Relaxed point defects in Er2OS2 (P21/c)

Each is one defect in a periodic cell, named by the atoms that it adds and removes. Nearby atoms may have rearranged, and its site needn't be the most stable one. Unless it was free, the lattice is the bulk crystal's, which may come from another functional.

O in place of one Er atom (Er23O13S24, charge -5), loosely relaxed in r2SCAN:
60
Lattice="1.1266 6.799 -6.6913 8.1789 -6.799 -0.0012 -7.0523 -6.799 -6.69" pbc="T T T"
S -4.556 -0.988 -13.072
O -0.009 -4.085 -12.699
Er -0.52 -5.953 -11.898
Er -3.28 -2.991 -11.768
O 0.827 -7.446 -11.079
S -2.835 -5.268 -10.309
S -2.849 1.472 -10.113
S 0.516 -4.385 -10.001
S -1.79 -1.617 -9.809
S -5.092 -2.569 -9.526
S 3.229 -2.541 -9.33
Er 0.892 -7.711 -8.977
O 2.509 0.528 -9.019
Er 0.97 -1.105 -8.82
O 2.512 -6.369 -8.656
Er -3.797 -7.172 -8.411
Er -1.443 -3.843 -8.304
Er -3.823 -0.429 -8.32
Er 4.453 -0.358 -8.332
Er -1.557 3.024 -8.299
Er 1.928 2.366 -7.875
Er 1.898 -11.238 -7.842
O 0.441 -9.541 -7.76
Er 2.042 -4.484 -7.826
O 0.334 3.927 -7.705
O 0.396 -2.804 -7.562
S -0.22 0.805 -7.257
S -0.202 -5.947 -7.012
S 4.458 1.923 -6.96
S -3.512 -4.976 -6.891
S 4.734 -4.96 -6.808
S -2.48 -8.483 -6.502
S 5.818 -1.822 -6.464
S -2.335 -1.975 -6.438
S 2.553 -0.915 -6.1
S 2.711 -7.706 -5.904
O 1.973 -10.709 -5.797
O 1.896 2.789 -5.691
O 2.002 -4.047 -5.628
Er 0.266 -9.445 -5.469
Er 0.411 -2.471 -5.456
Er 0.331 4.486 -5.524
Er 3.765 -9.996 -4.995
Er 6.061 -6.518 -4.956
Er 3.9 -3.05 -4.967
Er -2.05 -6.476 -4.933
Er 1.368 1.007 -4.553
Er 1.423 -5.888 -4.51
O -0.19 -0.629 -4.363
O -0.193 -7.495 -4.27
S 7.337 -4.299 -4.025
S -0.752 -4.321 -3.827
S 4.117 -5.295 -3.486
S 5.278 -8.407 -3.147
S 5.217 -1.592 -3.089
S 2.004 -2.582 -2.88
O 1.4 0.591 -2.425
Er -0.146 -1.125 -2.208
Er 5.54 -3.727 -1.427
S 6.737 -6.095 -0.988

O in place of one Er atom (Er23O13S24, charge +4, atomic moments summing to 0.7 μB), loosely relaxed in r2SCAN:
60
Lattice="1.1266 6.799 -6.6913 8.1789 -6.799 -0.0012 -7.0523 -6.799 -6.69" pbc="T T T"
S -4.578 -0.938 -12.883
Er -3.317 -3.02 -11.632
Er 2.399 -5.861 -11.327
O 0.833 -7.437 -11.154
S 0.198 -4.346 -10.407
S -2.98 -5.258 -10.024
S -1.878 -1.319 -9.604
S 3.136 -2.513 -9.458
S -5.074 -2.617 -9.365
O 2.543 -6.221 -9.172
Er 0.817 -8.024 -9.055
O 2.507 0.629 -8.918
Er 1.003 -1.007 -8.734
Er -1.462 2.996 -8.459
Er -1.545 -3.634 -8.396
Er -3.874 -7.28 -8.307
Er 4.139 -7.255 -8.268
Er 4.377 -0.356 -8.337
Er 1.738 -11.26 -7.868
Er 2.012 -4.375 -7.949
Er 1.998 2.413 -7.767
O 0.334 3.943 -7.782
O 0.212 -9.644 -7.7
O 0.263 -2.866 -7.598
S -0.24 0.904 -7.187
S 4.673 -4.977 -7.073
S 0.19 -6.334 -7.017
S 4.591 1.902 -6.798
S -3.538 -4.984 -6.596
S 5.805 -1.949 -6.604
S -2.399 -8.707 -6.387
S 1.966 -7.332 -6.4
S -2.549 -1.839 -6.21
S 2.575 -0.856 -6.096
O 1.571 -10.951 -5.809
O 1.96 -3.997 -5.727
O 1.897 2.84 -5.612
Er 0.25 4.38 -5.629
Er 0.437 -2.388 -5.451
Er 0.292 -9.335 -5.444
Er 3.841 -3.062 -5.104
Er 6.232 -6.208 -5.042
Er 5.972 0.321 -5.012
Er -1.923 -6.602 -4.919
O 4.657 -8.957 -4.839
S -4.085 -5.023 -4.614
Er 1.439 1.019 -4.455
Er 1.402 -5.668 -4.338
O -0.182 -0.537 -4.349
O -0.127 -7.428 -4.183
S -0.871 -4.269 -3.945
S 7.378 -4.172 -3.839
S 4.075 -5.348 -3.622
S 5.238 -8.342 -3.332
S 5.187 -1.531 -3.152
S 1.992 -2.609 -2.846
O 1.369 0.537 -2.295
Er -0.168 -1.034 -2.208
Er 5.399 -3.786 -1.652
S 6.568 -6.075 -0.773

O in place of one Er atom (Er23O13S24, charge +2, atomic moments summing to 0.7 μB), loosely relaxed in r2SCAN:
60
Lattice="1.1266 6.799 -6.6913 8.1789 -6.799 -0.0012 -7.0523 -6.799 -6.69" pbc="T T T"
S -4.593 -0.986 -12.891
Er -3.312 -3.049 -11.616
Er 2.428 -5.857 -11.328
O 0.827 -7.443 -11.117
S 0.212 -4.339 -10.459
S -3.009 -5.27 -10.032
S -1.86 -1.45 -9.594
S -5.156 -2.578 -9.476
S 3.077 -2.514 -9.43
O 2.51 -6.236 -9.14
Er 0.788 -7.888 -8.965
O 2.491 0.606 -8.969
Er 0.943 -1.02 -8.781
Er -1.436 2.913 -8.511
Er 4.342 -0.373 -8.367
Er -3.884 -7.254 -8.282
Er 4.158 -7.307 -8.285
Er -1.465 -3.842 -8.296
Er 1.789 -11.208 -7.855
Er 1.973 -4.422 -7.924
Er 1.991 2.408 -7.808
O 0.325 3.93 -7.765
O 0.228 -9.608 -7.72
O 0.303 -2.844 -7.598
S -0.197 -6.073 -7.163
S -0.202 0.893 -7.184
S 4.683 -4.98 -7.105
S 4.59 1.873 -6.825
S 5.827 -1.942 -6.645
S -3.666 -4.97 -6.535
S -2.416 -8.747 -6.397
S 2.263 -7.524 -6.317
S -2.371 -1.826 -6.304
S 2.59 -0.882 -6.08
O 1.589 -10.927 -5.794
O 1.983 -4.023 -5.721
O 1.9 2.8 -5.629
Er 0.255 4.35 -5.579
Er 0.318 -9.291 -5.483
Er 0.441 -2.408 -5.436
Er 6.169 -6.29 -5.094
Er 3.868 -3.088 -5.1
Er -1.98 -6.576 -4.978
Er 5.991 0.321 -5.016
O 4.841 -8.269 -4.847
S -4.115 -5.026 -4.477
Er 1.398 0.996 -4.46
Er 1.411 -5.767 -4.434
O -0.215 -0.578 -4.336
O -0.164 -7.432 -4.247
S -0.81 -4.316 -3.93
S 7.337 -4.247 -3.862
S 4.075 -5.354 -3.609
S 5.288 -8.384 -3.165
S 5.173 -1.54 -3.167
S 1.971 -2.561 -2.832
O 1.344 0.561 -2.288
Er -0.221 -1.007 -2.169
Er 5.418 -3.787 -1.665
S 6.638 -5.991 -0.642

O in place of one Er atom (Er23O13S24, charge -2, atomic moments summing to 0.7 μB), loosely relaxed in r2SCAN:
60
Lattice="1.1266 6.799 -6.6913 8.1789 -6.799 -0.0012 -7.0523 -6.799 -6.69" pbc="T T T"
S -4.591 -0.933 -12.876
Er -3.293 -3.046 -11.736
Er 2.575 -5.802 -11.168
O 0.901 -7.392 -11.031
S 0.287 -4.314 -10.491
S -3.018 -5.307 -10.266
S -3.001 1.425 -10.2
S -1.798 -1.596 -9.895
S -5.137 -2.501 -9.566
S 3.037 -2.538 -9.33
O 2.442 -6.193 -8.989
O 2.443 0.548 -8.996
Er 0.882 -7.78 -8.82
Er 0.847 -1.072 -8.831
Er -1.64 3.013 -8.456
Er -3.833 -0.37 -8.362
Er 4.324 -0.397 -8.356
Er -3.824 -7.154 -8.333
Er -1.644 -3.824 -8.343
Er 1.853 2.364 -7.872
Er 2.002 -11.17 -7.76
Er 1.867 -4.419 -7.818
O 0.353 -9.595 -7.665
O 0.276 3.946 -7.686
O 0.185 -2.807 -7.552
O -2.795 -2.132 -7.396
S -0.314 -5.924 -7.19
S -0.379 0.808 -7.213
S -3.556 -5.018 -6.86
S 4.597 1.871 -6.886
S 4.624 -4.912 -6.849
S -2.396 -8.706 -6.475
S 5.772 -1.88 -6.489
S 2.51 -7.633 -6.198
S 2.477 -0.875 -6.077
S -2.519 -2.006 -5.779
O 1.731 -10.927 -5.695
O 1.858 2.775 -5.695
O 1.889 -4.006 -5.639
Er 0.466 -9.244 -5.463
Er 0.283 4.387 -5.507
Er 0.327 -2.431 -5.392
Er -2.138 -6.439 -4.989
Er 3.771 -3.031 -5.015
Er 6.104 0.383 -5.011
Er 6.046 -6.313 -4.911
Er 1.365 -5.872 -4.509
Er 1.352 1 -4.462
O -0.22 -7.425 -4.307
O -0.229 -0.565 -4.293
S -0.799 -4.356 -3.784
S 7.333 -4.247 -3.841
S 4.023 -5.243 -3.494
S 5.301 -8.257 -3.103
S 5.227 -1.521 -3.137
S 1.928 -2.526 -2.772
O 1.332 0.6 -2.301
Er -0.269 -0.997 -2.106
Er 5.516 -3.746 -1.604
S 6.726 -5.922 -0.572

O in place of one Er atom (Er23O13S24, charge -4, atomic moments summing to 0.8 μB), loosely relaxed in r2SCAN:
60
Lattice="1.1266 6.799 -6.6913 8.1789 -6.799 -0.0012 -7.0523 -6.799 -6.69" pbc="T T T"
S -4.544 -0.986 -13.036
O 0.248 -4.379 -12.836
Er -0.603 -6.086 -11.814
Er -3.299 -2.992 -11.729
O 0.825 -7.469 -11.06
S -2.887 -5.279 -10.28
S 0.407 -4.276 -10.108
S -2.843 1.502 -10.112
S -1.823 -1.571 -9.795
S -5.083 -2.561 -9.5
S 3.216 -2.528 -9.358
O 2.509 0.542 -9.019
Er 0.901 -7.718 -8.948
Er 0.953 -1.086 -8.841
O 2.491 -6.324 -8.704
Er -3.788 -7.197 -8.352
Er -1.49 -3.808 -8.298
Er -3.838 -0.377 -8.327
Er 4.44 -0.353 -8.337
Er -1.549 3.025 -8.305
Er 1.921 -11.221 -7.852
Er 1.997 -4.452 -7.869
Er 1.939 2.363 -7.855
O 0.431 -9.549 -7.77
O 0.347 3.929 -7.687
O 0.372 -2.791 -7.584
S -0.225 0.821 -7.236
S -0.224 -5.936 -7.066
S -3.5 -4.998 -6.867
S 4.502 1.929 -6.93
S 4.719 -4.94 -6.808
S 5.818 -1.833 -6.452
S -2.4 -8.622 -6.439
S -2.354 -1.951 -6.433
S 2.551 -0.912 -6.115
S 2.658 -7.703 -5.937
O 2.011 -10.695 -5.815
O 1.984 -4.032 -5.661
O 1.893 2.775 -5.666
Er 0.326 -9.426 -5.5
Er 0.39 -2.461 -5.47
Er 0.338 4.455 -5.504
Er 3.782 -9.971 -4.988
Er 6.079 -6.502 -4.958
Er 3.874 -3.046 -4.982
Er -2.051 -6.472 -4.932
Er 1.419 -5.869 -4.517
Er 1.397 0.982 -4.528
O -0.188 -7.48 -4.293
O -0.177 -0.631 -4.343
S 7.363 -4.308 -3.971
S -0.753 -4.313 -3.836
S 4.111 -5.288 -3.504
S 5.302 -8.365 -3.117
S 5.213 -1.556 -3.095
S 2.008 -2.582 -2.861
O 1.402 0.567 -2.38
Er -0.113 -1.13 -2.187
Er 5.529 -3.722 -1.527
S 6.679 -6.072 -0.969

S in place of one Er atom (Er23O12S25, charge +1), relaxed in r2SCAN:
60
Lattice="1.1266 6.799 -6.6913 8.1789 -6.799 -0.0012 -7.0523 -6.799 -6.69" pbc="T T T"
S -4.557 -0.899 -12.917
Er -3.285 -3.025 -11.714
Er 2.59 -5.805 -11.194
O 0.922 -7.383 -11.13
S 0.296 -4.371 -10.487
S -2.979 -5.306 -10.297
S -2.991 1.433 -10.248
S -1.788 -1.639 -9.741
S -5.075 -2.501 -9.486
S 3.025 -2.504 -9.421
Er 0.857 -7.849 -8.979
O 2.458 -6.259 -8.969
O 2.405 0.612 -8.993
Er 0.848 -1.05 -8.82
Er -3.796 -0.324 -8.455
Er -3.771 -7.147 -8.365
Er -1.496 -3.947 -8.379
Er -1.613 2.941 -8.436
Er 4.247 -0.334 -8.327
Er 1.937 -4.4 -7.856
Er 1.897 2.433 -7.879
Er 1.968 -11.177 -7.797
O 0.276 3.991 -7.791
O 0.36 -9.581 -7.683
O 0.248 -2.862 -7.58
S -0.335 0.862 -7.209
S -0.064 -6.094 -7.087
S -3.438 -4.981 -6.894
S 4.602 -4.931 -6.886
S 4.595 1.917 -6.909
S 5.778 -1.884 -6.609
S -2.376 -8.706 -6.452
S -2.462 -1.839 -6.435
S 2.496 -0.868 -6.124
S 2.719 -7.812 -5.949
O 1.701 -10.915 -5.724
O 1.927 -3.991 -5.659
O 1.87 2.828 -5.707
Er 0.28 4.419 -5.609
Er 0.311 -9.294 -5.458
Er 0.383 -2.414 -5.431
S 4.158 -9.117 -5.1
Er 6.091 0.373 -5.095
Er -2.115 -6.463 -4.986
Er 6.151 -6.241 -4.999
Er 3.813 -3.026 -5.041
Er 1.315 -5.775 -4.461
Er 1.397 1.035 -4.5
O -0.216 -7.415 -4.292
O -0.253 -0.561 -4.297
S -0.861 -4.273 -3.888
S 7.365 -4.192 -3.891
S 4.055 -5.293 -3.547
S 5.029 -8.346 -3.354
S 5.255 -1.505 -3.187
S 1.989 -2.532 -2.827
O 1.396 0.617 -2.338
Er -0.112 -0.972 -2.139
Er 5.507 -3.737 -1.659
S 6.684 -5.966 -0.73

S in place of one Er atom (Er23O12S25, charge +3), loosely relaxed in r2SCAN:
60
Lattice="1.1266 6.799 -6.6913 8.1789 -6.799 -0.0012 -7.0523 -6.799 -6.69" pbc="T T T"
S -4.586 -0.898 -12.949
Er -3.359 -2.923 -11.635
Er 2.608 -5.802 -11.221
O 0.928 -7.376 -11.134
S 0.286 -4.376 -10.555
S -2.96 1.402 -10.398
S -3.191 -5.137 -9.81
S -1.727 -1.608 -9.712
S -5.161 -2.42 -9.538
S 3.093 -2.493 -9.438
Er 0.83 -7.783 -8.958
O 2.473 -6.22 -8.981
O 2.46 0.633 -8.938
Er 0.946 -1 -8.793
Er -3.793 -0.325 -8.49
Er -1.586 2.9 -8.467
Er -1.19 -3.853 -8.421
Er -3.94 -7.417 -8.346
Er 4.301 -0.318 -8.279
Er 1.784 -11.195 -7.937
Er 2.079 -4.383 -7.827
Er 1.901 2.41 -7.785
O 0.267 3.932 -7.756
O 0.29 -9.539 -7.684
S -3.564 -4.822 -7.74
O 0.422 -2.799 -7.571
S -0.305 0.843 -7.175
S -0.07 -6.011 -7.068
S 4.646 -4.956 -6.91
S 4.572 1.912 -6.687
S 5.803 -1.925 -6.597
S -2.465 -1.883 -6.454
S -2.422 -8.662 -6.431
S 2.572 -0.841 -6.017
S 2.753 -7.778 -5.937
O 1.719 -10.956 -5.839
O 2 -3.991 -5.643
O 1.863 2.825 -5.623
Er 0.256 4.381 -5.563
Er 0.392 -9.3 -5.463
Er 0.438 -2.423 -5.416
S 4.158 -9.107 -5.093
Er 6.152 0.303 -5.12
Er 6.106 -6.284 -5.009
Er 3.872 -3.044 -5.02
Er -1.977 -6.522 -4.94
Er 1.279 0.995 -4.502
Er 1.388 -5.73 -4.41
O -0.149 -7.414 -4.271
O -0.3 -0.604 -4.332
S -0.863 -4.275 -3.918
S 7.297 -4.215 -3.861
S 4.061 -5.285 -3.489
S 5.037 -8.353 -3.337
S 5.214 -1.436 -3.169
S 1.928 -2.639 -2.839
O 1.28 0.503 -2.367
Er -0.239 -1.046 -2.177
Er 5.435 -3.716 -1.608
S 6.583 -5.999 -0.764

S in place of one Er atom (Er23O12S25, charge -1), loosely relaxed in r2SCAN:
60
Lattice="1.1266 6.799 -6.6913 8.1789 -6.799 -0.0012 -7.0523 -6.799 -6.69" pbc="T T T"
S -4.541 -0.933 -12.875
Er -3.264 -3.059 -11.72
Er 2.557 -5.798 -11.219
O 0.913 -7.405 -11.054
S 0.291 -4.339 -10.471
S -2.992 -5.309 -10.257
S -2.986 1.463 -10.284
S -1.776 -1.623 -9.82
S -5.082 -2.488 -9.546
S 3.078 -2.496 -9.374
O 2.478 -6.19 -9.024
O 2.46 0.595 -8.99
Er 0.908 -7.803 -8.883
Er 0.9 -1.036 -8.804
Er -3.762 -0.28 -8.503
Er -1.624 3.076 -8.498
Er -3.836 -7.19 -8.362
Er -1.508 -3.875 -8.354
Er 4.372 -0.383 -8.364
Er 1.879 2.395 -7.857
Er 2.057 -11.122 -7.752
Er 1.963 -4.379 -7.847
O 0.376 -9.596 -7.695
O 0.3 3.968 -7.71
O 0.264 -2.826 -7.575
S -0.352 0.849 -7.251
S -0.118 -6.001 -7.111
S -3.392 -5.074 -6.89
S 4.622 -4.914 -6.89
S 4.631 1.883 -6.898
S -2.36 -8.726 -6.469
S 5.793 -1.889 -6.49
S -2.544 -1.846 -6.542
S 2.513 -7.701 -6.203
S 2.513 -0.869 -6.099
S 3.756 -9.399 -5.914
O 1.721 -10.838 -5.661
O 1.882 2.785 -5.688
O 1.932 -3.991 -5.648
Er 0.288 -9.262 -5.472
Er 0.292 4.381 -5.534
Er 0.377 -2.418 -5.416
Er -2.105 -6.47 -4.96
Er 6.066 -6.402 -4.964
Er 3.814 -3.03 -5.015
Er 6.093 0.362 -5.028
Er 1.36 -5.792 -4.451
Er 1.367 1.002 -4.471
O -0.19 -7.418 -4.29
O -0.211 -0.576 -4.338
S -0.828 -4.307 -3.874
S 7.328 -4.278 -3.882
S 4.037 -5.26 -3.54
S 5.339 -8.183 -3.081
S 5.247 -1.517 -3.128
S 1.919 -2.525 -2.807
O 1.345 0.627 -2.301
Er -0.285 -0.958 -2.121
Er 5.552 -3.778 -1.653
S 6.797 -5.881 -0.495

S in place of one Er atom (Er23O12S25, charge -3), loosely relaxed in r2SCAN:
60
Lattice="1.1266 6.799 -6.6913 8.1789 -6.799 -0.0012 -7.0523 -6.799 -6.69" pbc="T T T"
S -4.558 -0.93 -12.919
Er -3.252 -3.031 -11.75
Er 2.608 -5.829 -11.212
O 0.944 -7.399 -11.051
S 0.314 -4.331 -10.535
S 5.004 -3.908 -10.524
S -2.985 -5.284 -10.301
S -2.794 0.919 -10.245
S -1.822 -1.656 -9.88
S -5.108 -2.526 -9.537
S 2.879 -2.311 -9.352
O 2.515 -6.179 -9.033
O 2.441 0.667 -9.04
Er 0.77 -0.922 -8.861
Er 0.915 -7.764 -8.835
Er -1.561 3.077 -8.507
Er -3.822 -7.144 -8.434
Er 4.317 -0.341 -8.382
Er -1.597 -3.763 -8.312
Er -3.866 -0.501 -8.225
Er 1.936 -4.353 -7.915
Er 1.923 2.462 -7.903
Er 1.997 -11.173 -7.8
O 0.363 -9.587 -7.715
O 0.298 -2.794 -7.688
O 0.348 4.034 -7.728
S -0.274 -5.876 -7.287
S -0.247 0.983 -7.197
S 4.639 -4.893 -6.958
S -3.552 -5.023 -6.937
S 4.634 1.909 -6.921
S -2.361 -8.712 -6.541
S -2.348 -1.887 -6.46
S 5.785 -1.871 -6.499
S 2.449 -7.621 -6.235
S 2.506 -0.845 -6.125
O 1.699 -10.938 -5.75
O 1.9 -3.969 -5.724
O 1.901 2.829 -5.706
Er 0.291 4.39 -5.556
Er 0.466 -9.252 -5.482
Er 0.273 -2.386 -5.527
Er -1.991 -6.453 -5.195
Er 3.779 -3.02 -5.069
Er 6.028 -6.488 -5.018
Er 6.131 0.388 -5.04
Er 1.4 -5.799 -4.542
Er 1.347 1.02 -4.541
O -0.206 -7.375 -4.37
O -0.21 -0.565 -4.381
S -0.807 -4.298 -3.915
S 7.309 -4.282 -3.917
S 4.024 -5.216 -3.586
S 5.262 -1.5 -3.17
S 5.357 -8.052 -2.994
S 1.946 -2.487 -2.851
O 1.338 0.627 -2.372
Er -0.284 -0.941 -2.173
Er 5.552 -3.76 -1.691
S 6.763 -5.891 -0.547

S in place of one Er atom (Er23O12S25, charge -5), loosely relaxed in r2SCAN:
60
Lattice="1.1266 6.799 -6.6913 8.1789 -6.799 -0.0012 -7.0523 -6.799 -6.69" pbc="T T T"
S -4.646 -0.874 -13.153
Er -3.274 -3.023 -11.836
O 0.836 -7.427 -11.065
Er 2.607 -6.053 -11.064
S 0.358 -4.383 -10.451
S -3.018 -5.221 -10.282
S -4.991 -2.105 -10.187
S -2.952 1.349 -10.232
S -1.708 -1.701 -9.852
S 3.097 -2.62 -9.199
O 2.426 0.603 -8.972
O 2.484 -6.293 -8.877
Er 0.974 -7.987 -8.824
Er 0.913 -1.082 -8.8
Er 4.392 -0.338 -8.606
Er -1.641 3.034 -8.48
Er -3.85 -7.117 -8.431
Er -3.663 -0.481 -8.387
Er -1.479 -3.868 -8.307
Er 1.855 2.41 -7.895
Er 1.957 -4.498 -7.79
O 0.28 3.957 -7.733
Er 1.937 -11.298 -7.618
O 0.366 -2.916 -7.63
O 0.243 -9.665 -7.476
S -0.306 0.908 -7.291
S 2.835 -8.902 -7.242
S -0.098 -6.1 -7.065
S -3.426 -5.064 -6.899
S 4.632 -4.971 -6.861
S 4.576 1.847 -6.906
S -2.526 -8.606 -6.547
S -2.203 -1.891 -6.488
S 5.735 -1.872 -6.512
S 2.456 -0.846 -6.088
O 1.864 2.78 -5.767
O 1.752 -11.159 -5.551
O 1.926 -3.958 -5.644
Er 0.277 4.396 -5.567
Er 0.28 -2.368 -5.48
Er 1.033 -9.181 -5.302
Er 5.888 -6.565 -4.952
Er -2.063 -6.51 -4.987
Er 3.794 -3.002 -5.018
Er 6.093 0.401 -5.01
S 3.032 -7.477 -4.761
Er 1.284 1.042 -4.529
Er 1.319 -5.703 -4.417
O -0.162 -7.45 -4.264
O -0.261 -0.53 -4.349
S -0.902 -4.274 -3.888
S 7.372 -4.19 -3.848
S 4.172 -5.002 -3.41
S 5.237 -1.469 -3.124
S 5.429 -8.254 -3.002
S 1.894 -2.516 -2.859
O 1.328 0.655 -2.398
Er -0.276 -0.977 -2.146
Er 5.483 -3.691 -1.496
S 6.649 -5.949 -0.599

S in place of one Er atom (Er23O12S25, charge +2, atomic moments summing to 0.7 μB), loosely relaxed in r2SCAN:
60
Lattice="1.1266 6.799 -6.6913 8.1789 -6.799 -0.0012 -7.0523 -6.799 -6.69" pbc="T T T"
S -4.573 -0.905 -12.924
Er -3.315 -2.991 -11.682
Er 2.561 -5.807 -11.217
O 0.911 -7.393 -11.123
S 0.287 -4.37 -10.489
S -2.973 1.444 -10.379
S -3.021 -5.266 -10.176
S -1.765 -1.612 -9.741
S -5.081 -2.496 -9.471
S 3.05 -2.501 -9.423
Er 0.857 -7.842 -8.969
O 2.471 -6.25 -8.993
O 2.422 0.62 -8.981
Er 0.882 -1.035 -8.817
Er -3.789 -0.316 -8.487
Er -1.597 2.948 -8.463
Er -3.831 -7.265 -8.351
Er -1.412 -3.894 -8.377
Er 4.256 -0.332 -8.307
Er 1.971 -4.396 -7.857
Er 1.891 2.422 -7.851
Er 1.91 -11.19 -7.828
O 0.268 3.976 -7.792
O 0.34 -9.574 -7.68
O 0.294 -2.836 -7.574
S -0.336 0.86 -7.221
S -0.066 -6.07 -7.095
S -3.487 -4.99 -6.958
S 4.617 -4.935 -6.93
S 4.582 1.902 -6.821
S 5.784 -1.894 -6.608
S -2.462 -1.834 -6.452
S -2.388 -8.719 -6.445
S 2.518 -0.854 -6.086
S 2.724 -7.785 -5.96
O 1.704 -10.922 -5.75
O 1.949 -3.987 -5.661
O 1.861 2.833 -5.684
Er 0.259 4.407 -5.606
Er 0.333 -9.3 -5.455
Er 0.405 -2.406 -5.425
S 4.155 -9.085 -5.112
Er 6.09 0.345 -5.071
Er -2.041 -6.503 -5.006
Er 6.146 -6.237 -5.012
Er 3.829 -3.033 -5.045
Er 1.369 1.034 -4.492
Er 1.342 -5.758 -4.449
O -0.179 -7.418 -4.292
O -0.265 -0.559 -4.305
S -0.861 -4.274 -3.909
S 7.351 -4.193 -3.876
S 4.059 -5.287 -3.528
S 5.028 -8.332 -3.364
S 5.24 -1.503 -3.174
S 1.965 -2.563 -2.827
O 1.378 0.584 -2.335
Er -0.15 -0.984 -2.148
Er 5.496 -3.744 -1.641
S 6.661 -5.979 -0.716

S in place of one Er atom (Er23O12S25, charge -2, atomic moments summing to 0.7 μB), relaxed in r2SCAN:
60
Lattice="1.1266 6.799 -6.6913 8.1789 -6.799 -0.0012 -7.0523 -6.799 -6.69" pbc="T T T"
S -4.556 -0.94 -12.898
Er -3.249 -3.033 -11.743
Er 2.462 -5.862 -11.264
O 0.878 -7.436 -11.042
S 0.258 -4.299 -10.55
S -2.996 1.161 -10.357
S -3 -5.281 -10.282
S -1.852 -1.507 -9.872
S -5.098 -2.519 -9.528
S 3.047 -2.477 -9.408
O 2.472 -6.196 -9.066
O 2.467 0.599 -9.045
Er 0.837 -0.967 -8.863
Er 0.886 -7.788 -8.831
Er -3.815 -7.154 -8.403
Er 4.357 -0.339 -8.372
Er -1.527 3.125 -8.433
Er -1.602 -3.741 -8.333
Er -3.88 -0.445 -8.245
Er 1.906 -4.418 -7.882
Er 1.933 2.425 -7.896
Er 2.031 -11.175 -7.771
O 0.372 -9.615 -7.709
O 0.328 -2.807 -7.716
O 0.365 4.017 -7.704
S -0.312 -5.886 -7.28
S -0.261 0.951 -7.268
S 4.634 -4.879 -6.971
S -3.53 -5.011 -6.924
S 4.637 1.897 -6.921
S -2.356 -8.72 -6.525
S -2.347 -1.873 -6.484
S 5.78 -1.878 -6.488
S 2.443 -7.603 -6.256
S 2.498 -0.867 -6.162
O 1.738 -10.932 -5.701
O 1.883 -3.981 -5.712
O 1.912 2.806 -5.707
Er 0.453 -9.264 -5.5
Er 0.263 -2.395 -5.531
Er 0.298 4.368 -5.53
Er -2.019 -6.463 -5.147
Er 3.766 -3.028 -5.058
Er 6.054 -6.476 -5.038
Er 6.077 0.37 -5.021
Er 1.39 -5.811 -4.544
Er 1.36 1.008 -4.525
O -0.193 -7.411 -4.357
O -0.192 -0.575 -4.381
S 4.053 -10.413 -3.941
S -0.84 -4.312 -3.895
S 7.317 -4.3 -3.919
S 4.026 -5.234 -3.595
S 5.235 -1.522 -3.158
S 5.402 -8.008 -2.973
S 1.94 -2.501 -2.847
O 1.35 0.625 -2.351
Er -0.246 -0.945 -2.154
Er 5.557 -3.781 -1.687
S 6.789 -5.902 -0.499

S in place of one Er atom (Er23O12S25, charge -4, atomic moments summing to 0.7 μB), loosely relaxed in r2SCAN:
60
Lattice="1.1266 6.799 -6.6913 8.1789 -6.799 -0.0012 -7.0523 -6.799 -6.69" pbc="T T T"
S -4.576 -0.955 -12.935
Er -3.269 -3.083 -11.786
Er 2.572 -5.89 -11.186
O 0.901 -7.439 -11.07
S 0.334 -4.342 -10.525
S -2.969 -5.302 -10.271
S -2.963 1.405 -10.27
S -1.766 -1.697 -9.883
S -5.118 -2.57 -9.83
S 3.072 -2.599 -9.229
O 2.508 -6.253 -9.016
O 2.439 0.587 -8.964
Er 0.936 -7.868 -8.873
Er 0.9 -1.072 -8.797
Er -3.659 -0.426 -8.464
Er 4.367 -0.377 -8.489
Er -1.636 3.046 -8.479
Er -3.82 -7.149 -8.374
Er -1.498 -3.852 -8.3
Er 1.858 2.396 -7.879
Er 1.974 -4.486 -7.809
Er 2.053 -11.124 -7.722
O 0.319 -9.65 -7.653
O 0.366 -2.92 -7.651
O 0.295 3.966 -7.705
S -0.32 0.898 -7.32
S -0.107 -6.069 -7.089
S 2.781 -8.54 -7.046
S -3.446 -5.038 -6.899
S 4.614 -4.987 -6.878
S 4.625 1.84 -6.892
S -2.433 -8.675 -6.51
S -2.221 -1.889 -6.518
S 5.749 -1.892 -6.498
S 2.467 -0.848 -6.088
O 1.878 2.74 -5.753
O 1.781 -10.994 -5.638
O 1.924 -3.962 -5.647
Er 0.281 -2.38 -5.49
Er 0.277 4.345 -5.531
Er 0.782 -9.162 -5.378
Er 5.917 -6.571 -4.967
Er -2.093 -6.486 -4.992
Er 3.799 -3.024 -5.017
Er 6.116 0.371 -5.041
S 2.997 -7.552 -4.89
Er 1.301 1.023 -4.477
Er 1.33 -5.699 -4.404
O -0.199 -7.409 -4.252
O -0.235 -0.567 -4.327
S 7.259 -4.308 -3.96
S -0.885 -4.263 -3.877
S 4.094 -5.092 -3.431
S 5.252 -1.5 -3.131
S 5.413 -8.205 -2.971
S 1.917 -2.515 -2.811
O 1.347 0.64 -2.325
Er -0.266 -0.964 -2.111
Er 5.531 -3.746 -1.565
S 6.78 -5.914 -0.527
